Relaxed point defects in Zr3N2 (R-3c)

Each is one defect in a periodic cell, named by the atoms that it adds and removes. Nearby atoms may have rearranged, and its site needn't be the most stable one. Unless it was free, the lattice is the bulk crystal's, which may come from another functional.

Cr in place of one Zr atom (CrN24Zr35, net moment 0.8 μB), relaxed in PBEsol:
60
Lattice="2.7997 8.082 -5.1927 8.3991 1.6164 5.1927 8.3991 -1.6164 -5.1927" pbc="T T T"
Zr 9.318 6.501 -9.082
N 11.263 6.445 -7.839
Zr 10.224 1.617 -6.485
Zr 7.497 3.2 -6.494
Zr 10.332 4.903 -6.491
Zr 7.43 6.468 -6.489
Cr 12.924 6.468 -6.49
N 8.426 4.855 -5.278
N 13.955 4.948 -5.342
N 8.414 1.606 -5.104
N 5.606 6.461 -5.107
N 11.262 6.491 -5.139
N 16.784 6.462 -5.113
Zr 9.396 -0.019 -3.863
Zr 6.521 1.572 -3.89
Zr 12.118 1.575 -3.888
Zr 3.718 3.276 -3.892
Zr 9.321 3.271 -3.893
Zr 14.917 3.29 -3.906
Zr 6.591 4.841 -3.902
Zr 12.195 4.87 -3.924
Zr 3.725 6.425 -3.884
Zr 9.317 6.433 -3.896
Zr 14.889 6.443 -3.925
Zr 6.491 8.112 -3.862
Zr 12.123 8.128 -3.901
N 5.611 3.235 -2.677
N 11.205 3.233 -2.679
N 16.8 3.241 -2.679
N 8.385 8.091 -2.674
N 14.003 8.091 -2.679
N 5.625 -0.002 -2.505
N 2.809 4.858 -2.51
N 8.406 4.859 -2.515
N 14.007 4.852 -2.53
N 11.158 -0.09 -2.446
Zr 13.035 -0.052 -1.278
Zr 1.893 -0.041 -1.287
Zr 7.533 -0.048 -1.294
Zr 10.298 1.626 -1.285
Zr 4.7 1.659 -1.289
Zr 15.89 1.66 -1.3
Zr 7.424 3.248 -1.293
Zr 13.022 3.224 -1.304
Zr 4.698 4.844 -1.307
Zr 10.295 4.805 -1.299
Zr 7.436 6.523 -1.316
Zr 13.091 6.508 -1.308
Zr 10.209 8.083 -1.296
N 2.809 1.618 -0.065
N 8.408 1.614 -0.081
N 14.005 1.61 -0.079
N 11.201 6.467 -0.083
N 5.594 3.245 0.082
N 11.208 3.233 0.083
Zr 6.581 1.624 1.303
Zr 12.192 1.628 1.309
Zr 9.317 3.196 1.302
Zr 9.381 6.469 1.297
N 8.401 1.616 2.683

Cr in place of one N atom (CrN23Zr36), relaxed in PBEsol:
60
Lattice="2.7997 8.082 -5.1927 8.3991 1.6164 5.1927 8.3991 -1.6164 -5.1927" pbc="T T T"
Cr 11.204 6.477 -8.975
Zr 10.236 1.601 -6.492
Zr 7.504 3.213 -6.497
Zr 10.306 4.865 -6.5
Zr 7.408 6.478 -6.456
Zr 13.038 6.494 -6.494
N 13.994 4.844 -5.276
N 8.415 4.868 -5.279
N 11.2 6.473 -5.179
N 8.374 1.688 -5.12
N 16.76 6.401 -5.118
N 5.659 6.454 -5.104
Zr 9.525 0.306 -3.863
Zr 6.514 1.557 -3.861
Zr 12.163 1.626 -3.862
Zr 3.735 3.221 -3.872
Zr 9.339 3.318 -3.894
Zr 14.919 3.279 -3.871
Zr 6.622 4.819 -3.885
Zr 12.185 4.863 -3.897
Zr 3.894 6.152 -3.869
Zr 9.32 6.434 -3.888
Zr 14.862 6.425 -3.899
Zr 6.508 8.135 -3.86
Zr 12.091 8.126 -3.868
Zr 17.384 8.094 -3.87
N 5.623 3.211 -2.66
N 16.802 3.233 -2.666
N 11.211 3.253 -2.654
N 8.405 8.083 -2.666
N 13.975 8.094 -2.646
N 5.542 0.037 -2.467
N 11.26 0.04 -2.463
N 2.806 4.781 -2.472
N 8.41 4.849 -2.505
N 14.006 4.853 -2.51
Zr 7.462 -0.028 -1.291
Zr 13.097 -0.022 -1.296
Zr 4.697 1.666 -1.256
Zr 7.439 3.223 -1.279
Zr 13.024 3.25 -1.283
Zr 4.708 4.791 -1.256
Zr 10.29 4.807 -1.286
Zr 7.476 6.497 -1.304
Zr 13.088 6.491 -1.315
Zr 1.849 -0.043 -1.199
Zr 15.902 1.645 -1.214
Zr 10.303 1.676 -1.244
Zr 10.224 8.099 -1.215
N 2.849 1.626 -0.062
N 8.407 1.613 -0.055
N 13.971 1.659 -0.071
N 11.182 6.42 -0.078
N 5.631 3.23 0.107
N 11.193 3.243 0.103
Zr 6.592 1.609 1.329
Zr 12.116 1.632 1.343
Zr 9.298 3.185 1.338
Zr 9.394 6.458 1.324
N 8.393 1.613 2.731
